Relaxed structures: Zr5TaSb2

In Zr5TaSb2, one Sb atom in 8 was replaced by P, As or Pb. All runs used one cell of 32 atoms, in which the atoms and the lattice relaxed.

Zr5TaSb2 (C2/c), relaxed in r2SCAN:
{"group": "C2/c", "cell": {"a": 12.586, "b": 11.249, "c": 5.654, "beta": 116.65}, "sites": [["Sb", "8f", 0.1613, 0.3389, 0.6612], ["Ta", "4e", 0, 0, 0.75], ["Zr", "4e", 0, 0.4999, 0.25], ["Zr", "8f", 0.0777, 0.2139, 0.0776], ["Zr", "8f", 0.2138, 0.0778, 0.714]]}

Zr5TaSb2 (C2/c), relaxed in PBEsol:
{"group": "C2/c", "cell": {"a": 12.444, "b": 11.13, "c": 5.574, "beta": 116.58}, "sites": [["Sb", "8f", 0.1618, 0.3382, 0.6617], ["Ta", "4e", 0, 0.0002, 0.25], ["Zr", "4e", 0, 0.4998, 0.25], ["Zr", "8f", 0.0775, 0.2154, 0.0777], ["Zr", "8f", 0.2154, 0.0775, 0.7159]]}

Zr5TaSb2 (C2/c), relaxed in HSE06:
{"group": "C2/c", "cell": {"a": 12.544, "b": 11.208, "c": 5.648, "beta": 116.69}, "sites": [["Sb", "8f", 0.161, 0.3392, 0.661], ["Ta", "4e", 0, 0, 0.75], ["Zr", "4e", 0, 0.4999, 0.25], ["Zr", "8f", 0.0779, 0.2138, 0.0778], ["Zr", "8f", 0.2136, 0.0782, 0.7138]]}

P substituting for Sb in Zr5TaSb2 (C2/c), 1 in 8, relaxed in r2SCAN:
32
Lattice="-5.5786 -5.5782 -2.8245 5.5939 -5.5933 -2.8249 -0.0003 0.0033 11.2922" pbc="T T T"
Zr 0.879 -8.774 -2.83
Sb -1.748 -7.341 -2.839
Zr 3.15 -6.359 -2.826
Ta 5.587 -5.589 -1.416
Zr 0.086 -5.484 -1.434
Zr -0.857 -8.774 -0.007
Sb 1.807 -7.378 -0.002
Zr -3.176 -6.437 -0.006
Zr 3.192 -4.689 -0.02
Sb -1.795 -3.741 -0.001
Zr 0.902 -2.397 -0.025
Zr -0.008 -5.577 1.404
Zr 0.872 -8.784 2.827
Sb -1.798 -7.392 2.834
Zr 3.201 -6.472 2.827
Zr -3.19 -4.716 2.825
Sb 1.809 -3.785 2.816
Zr -0.865 -2.388 2.82
Zr 0.021 -5.592 4.24
Ta -0.002 -0.002 4.235
Zr -0.975 -8.811 5.649
Sb 1.801 -7.419 5.648
Zr -3.224 -6.577 5.646
Sb -1.82 -3.833 5.646
Zr 3.182 -4.726 5.655
Zr 0.869 -2.416 5.659
Zr 0.118 -5.492 7.081
Ta -0.005 -0.013 7.058
Zr -3.185 -4.717 8.459
P 1.766 -3.819 8.491
Zr -0.783 -2.443 8.465
Ta -0.009 -0.007 9.878

P substituting for Sb in Zr5TaSb2 (C2/c), 1 in 8, relaxed in PBEsol:
32
Lattice="-5.52 -5.5174 -2.7799 5.5351 -5.5322 -2.7807 -0.0008 -0.0035 11.1281" pbc="T T T"
Zr 0.868 -8.669 -2.789
Sb -1.73 -7.263 -2.787
Zr 3.095 -6.276 -2.779
Ta 5.527 -5.532 -1.392
Zr 0.094 -5.419 -1.41
Zr -0.846 -8.664 -0.005
Sb 1.795 -7.306 0.002
Zr -3.127 -6.365 -0.003
Zr 3.138 -4.636 -0.022
Sb -1.784 -3.691 0.001
Zr 0.897 -2.391 -0.022
Zr -0.012 -5.519 1.385
Zr 0.857 -8.677 2.791
Sb -1.787 -7.32 2.79
Zr 3.149 -6.403 2.786
Zr -3.143 -4.671 2.791
Sb 1.795 -3.742 2.78
Zr -0.852 -2.384 2.785
Zr 0.019 -5.54 4.18
Ta -0.004 -0.007 4.175
Zr -0.967 -8.702 5.57
Sb 1.791 -7.351 5.569
Zr -3.173 -6.516 5.569
Zr 3.128 -4.678 5.583
Sb -1.809 -3.791 5.566
Zr 0.859 -2.416 5.587
Zr 0.116 -5.437 6.982
Ta -0.009 -0.016 6.957
Zr -3.14 -4.674 8.338
Zr -0.761 -2.443 8.347
P 1.758 -3.772 8.36
Ta -0.007 -0.013 9.734

P substituting for Sb in Zr5TaSb2 (C2/c), 1 in 8, relaxed in HSE06:
32
Lattice="-5.5599 -5.5599 -2.8185 5.575 -5.5734 -2.8216 -0.003 0.0021 11.276" pbc="T T T"
Zr 0.88 -8.742 -2.824
Sb -1.74 -7.315 -2.832
Zr 3.141 -6.344 -2.827
Ta 5.57 -5.569 -1.415
Zr 0.082 -5.467 -1.431
Zr -0.859 -8.744 -0.007
Sb 1.796 -7.349 -0.004
Zr -3.168 -6.417 -0.005
Zr 3.186 -4.671 -0.023
Sb -1.783 -3.731 0.001
Zr 0.902 -2.385 -0.022
Zr -0.007 -5.559 1.404
Zr 0.871 -8.753 2.822
Sb -1.791 -7.364 2.831
Zr 3.189 -6.455 2.819
Zr -3.18 -4.697 2.824
Sb 1.798 -3.774 2.812
Zr -0.869 -2.38 2.819
Zr 0.021 -5.572 4.234
Ta -0.003 -0.001 4.228
Zr -0.976 -8.787 5.642
Sb 1.789 -7.391 5.641
Zr -3.22 -6.557 5.641
Zr 3.173 -4.708 5.646
Sb -1.813 -3.824 5.64
Zr 0.866 -2.403 5.654
Ta -0.008 -0.012 7.048
Zr 0.112 -5.478 7.07
Zr -3.172 -4.699 8.453
P 1.751 -3.815 8.476
Zr -0.789 -2.433 8.454
Ta -0.01 -0.007 9.865

As substituting for Sb in Zr5TaSb2 (C2/c), 1 in 8, relaxed in r2SCAN:
32
Lattice="-5.5901 -5.5916 -2.8301 5.6025 -5.6049 -2.8282 0.0019 0.0109 11.295" pbc="T T T"
Zr 0.881 -8.794 -2.84
Sb -1.766 -7.373 -2.842
Zr 3.176 -6.406 -2.827
Ta 5.6 -5.601 -1.416
Zr 0.056 -5.53 -1.433
Zr -0.861 -8.791 -0.015
Sb 1.81 -7.395 -0.009
Zr -3.185 -6.453 -0.01
Zr 3.201 -4.709 -0.015
Sb -1.797 -3.761 -0.003
Zr 0.893 -2.397 -0.01
Zr -0.001 -5.589 1.402
Zr 0.874 -8.798 2.816
Sb -1.801 -7.402 2.824
Zr 3.205 -6.478 2.824
Zr -3.196 -4.722 2.818
Sb 1.81 -3.79 2.819
Zr -0.868 -2.392 2.826
Zr 0.013 -5.6 4.237
Ta -0.001 0.002 4.236
Zr -0.938 -8.814 5.64
Sb 1.807 -7.42 5.643
Zr -3.219 -6.542 5.643
Sb -1.816 -3.819 5.644
Zr 3.194 -4.73 5.65
Zr 0.871 -2.408 5.659
Zr 0.083 -5.529 7.07
Ta -0.003 -0.003 7.059
Zr -3.188 -4.719 8.456
As 1.788 -3.805 8.474
Zr -0.813 -2.419 8.473
Ta -0.003 0.004 9.882

As substituting for Sb in Zr5TaSb2 (C2/c), 1 in 8, relaxed in PBEsol:
32
Lattice="-5.5327 -5.532 -2.7836 5.5463 -5.5449 -2.7849 -0.0013 0.0003 11.1363" pbc="T T T"
Zr 0.87 -8.688 -2.791
Sb -1.751 -7.297 -2.79
Zr 3.126 -6.331 -2.783
Zr 0.064 -5.467 -1.406
Ta 5.541 -5.544 -1.393
Zr -0.851 -8.686 -0.007
Sb 1.798 -7.326 -0.001
Zr -3.139 -6.385 -0.002
Zr 3.15 -4.659 -0.015
Sb -1.788 -3.715 0
Zr 0.884 -2.391 -0.011
Zr -0.008 -5.535 1.386
Zr 0.86 -8.695 2.787
Sb -1.791 -7.335 2.789
Zr 3.156 -6.411 2.786
Zr -3.15 -4.68 2.788
Sb 1.796 -3.75 2.782
Zr -0.856 -2.388 2.787
Zr 0.013 -5.548 4.181
Ta -0.003 -0.003 4.178
Zr -0.929 -8.71 5.569
Sb 1.795 -7.355 5.569
Zr -3.169 -6.482 5.572
Zr 3.143 -4.687 5.576
Sb -1.807 -3.781 5.569
Zr 0.859 -2.408 5.582
Zr 0.078 -5.478 6.976
Ta -0.007 -0.009 6.96
Zr -3.146 -4.68 8.346
As 1.778 -3.765 8.358
Zr -0.798 -2.422 8.353
Ta -0.004 -0.006 9.743

As substituting for Sb in Zr5TaSb2 (C2/c), 1 in 8, relaxed in HSE06:
32
Lattice="-5.5733 -5.5727 -2.8219 5.5845 -5.5848 -2.8202 0.0016 0.0017 11.2808" pbc="T T T"
Zr 0.881 -8.763 -2.824
Sb -1.76 -7.345 -2.831
Zr 3.168 -6.391 -2.824
Ta 5.583 -5.582 -1.411
Zr 0.056 -5.514 -1.426
Zr -0.861 -8.765 -0.004
Sb 1.801 -7.367 -0.003
Zr -3.179 -6.438 -0.007
Zr 3.197 -4.69 -0.009
Sb -1.788 -3.755 -0.001
Zr 0.893 -2.387 -0.013
Zr -0.003 -5.573 1.406
Zr 0.875 -8.773 2.823
Sb -1.793 -7.377 2.828
Zr 3.197 -6.466 2.822
Zr -3.188 -4.706 2.822
Sb 1.802 -3.784 2.817
Zr -0.87 -2.385 2.82
Zr 0.016 -5.584 4.235
Ta -0.001 0 4.23
Zr -0.938 -8.795 5.645
Sb 1.797 -7.396 5.643
Zr -3.215 -6.53 5.64
Zr 3.187 -4.716 5.649
Sb -1.808 -3.817 5.64
Zr 0.87 -2.4 5.65
Ta -0.004 -0.008 7.05
Zr 0.077 -5.52 7.065
Zr -3.178 -4.706 8.455
As 1.776 -3.807 8.466
Zr -0.817 -2.417 8.459
Ta -0.003 -0.004 9.87

Pb substituting for Sb in Zr5TaSb2 (C2/c), 1 in 8, relaxed in r2SCAN:
32
Lattice="-5.6383 -5.6379 -2.8304 5.6331 -5.6341 -2.8276 0.0028 0.0045 11.3069" pbc="T T T"
Zr 0.875 -8.867 -2.826
Sb -1.831 -7.469 -2.83
Zr 3.237 -6.535 -2.822
Zr -0.013 -5.657 -1.425
Zr -0.882 -8.864 -0.002
Sb 1.813 -7.455 -0.005
Zr -3.23 -6.513 -0.004
Zr 3.232 -4.771 0.004
Sb -1.814 -3.829 -0.01
Zr 0.867 -2.4 0.005
Ta -0.003 -11.261 1.403
Ta -5.636 -5.635 1.411
Zr 0.003 -5.635 1.409
Ta 0.004 -0.003 1.419
Zr 0.881 -8.86 2.819
Sb -1.813 -7.452 2.822
Zr 3.222 -6.506 2.825
Zr -3.222 -4.76 2.818
Sb 1.811 -3.817 2.828
Zr -0.881 -2.409 2.827
Zr -0.007 -5.631 4.24
Zr -0.858 -8.861 5.649
Zr -3.225 -6.481 5.646
Zr 3.237 -4.76 5.649
Zr 0.879 -2.391 5.646
Sb 1.81 -7.442 5.655
Sb -1.807 -3.803 5.658
Ta -5.633 -5.631 7.063
Zr -0.02 -5.645 7.074
Zr -3.229 -4.756 8.476
Pb 1.827 -3.799 8.479
Zr -0.9 -2.386 8.479

Pb substituting for Sb in Zr5TaSb2 (C2/c), 1 in 8, relaxed in PBEsol:
32
Lattice="-5.5797 -5.5787 -2.7835 5.5759 -5.5751 -2.7833 0.0002 -0.0039 11.1413" pbc="T T T"
Zr 0.864 -8.754 -2.781
Sb -1.823 -7.397 -2.781
Zr 3.189 -6.471 -2.78
Zr -0.012 -5.601 -1.4
Zr -0.87 -8.756 0.004
Sb 1.803 -7.383 0
Zr -3.182 -6.45 0.004
Zr 3.185 -4.724 0.007
Sb -1.804 -3.788 -0.006
Zr 0.852 -2.394 0.008
Ta -0.003 -11.148 1.392
Ta -5.576 -5.578 1.395
Zr 0 -5.58 1.393
Ta 0.003 -0.003 1.398
Zr 0.869 -8.751 2.784
Sb -1.804 -7.382 2.788
Zr 3.172 -6.443 2.787
Zr -3.172 -4.711 2.784
Sb 1.802 -3.776 2.788
Zr -0.87 -2.407 2.787
Zr -0.002 -5.574 4.181
Zr -0.844 -8.758 5.57
Sb 1.798 -7.372 5.578
Zr -3.177 -6.418 5.572
Zr 3.187 -4.714 5.566
Sb -1.797 -3.765 5.577
Zr 0.863 -2.388 5.566
Ta -5.576 -5.579 6.964
Zr -0.029 -5.597 6.975
Zr -3.18 -4.712 8.358
Pb 1.813 -3.765 8.356
Zr -0.893 -2.388 8.358

Pb substituting for Sb in Zr5TaSb2 (C2/c), 1 in 8, relaxed in HSE06:
32
Lattice="-5.6171 -5.616 -2.8281 5.6139 -5.613 -2.8276 0.0005 0.0003 11.3108" pbc="T T T"
Zr 0.873 -8.837 -2.821
Sb -1.823 -7.438 -2.827
Zr 3.232 -6.513 -2.823
Zr -0.013 -5.638 -1.424
Zr -0.877 -8.834 0.003
Sb 1.806 -7.425 -0.002
Zr -3.221 -6.491 0
Zr 3.223 -4.751 0.006
Sb -1.807 -3.82 -0.009
Zr 0.863 -2.389 0.003
Ta -0.002 -11.221 1.407
Ta -5.615 -5.615 1.414
Zr 0.003 -5.615 1.41
Ta 0.002 -0.003 1.421
Zr 0.88 -8.833 2.825
Sb -1.801 -7.42 2.826
Zr 3.214 -6.484 2.826
Zr -3.214 -4.742 2.822
Sb 1.803 -3.807 2.83
Zr -0.878 -2.398 2.826
Zr -0.005 -5.609 4.244
Zr -3.218 -6.462 5.648
Zr 0.878 -2.381 5.647
Zr -0.858 -8.834 5.656
Sb 1.799 -7.414 5.659
Zr 3.229 -4.743 5.655
Sb -1.797 -3.794 5.663
Ta -5.614 -5.613 7.069
Zr -0.024 -5.63 7.08
Zr -3.225 -4.74 8.485
Pb 1.814 -3.793 8.482
Zr -0.901 -2.375 8.479
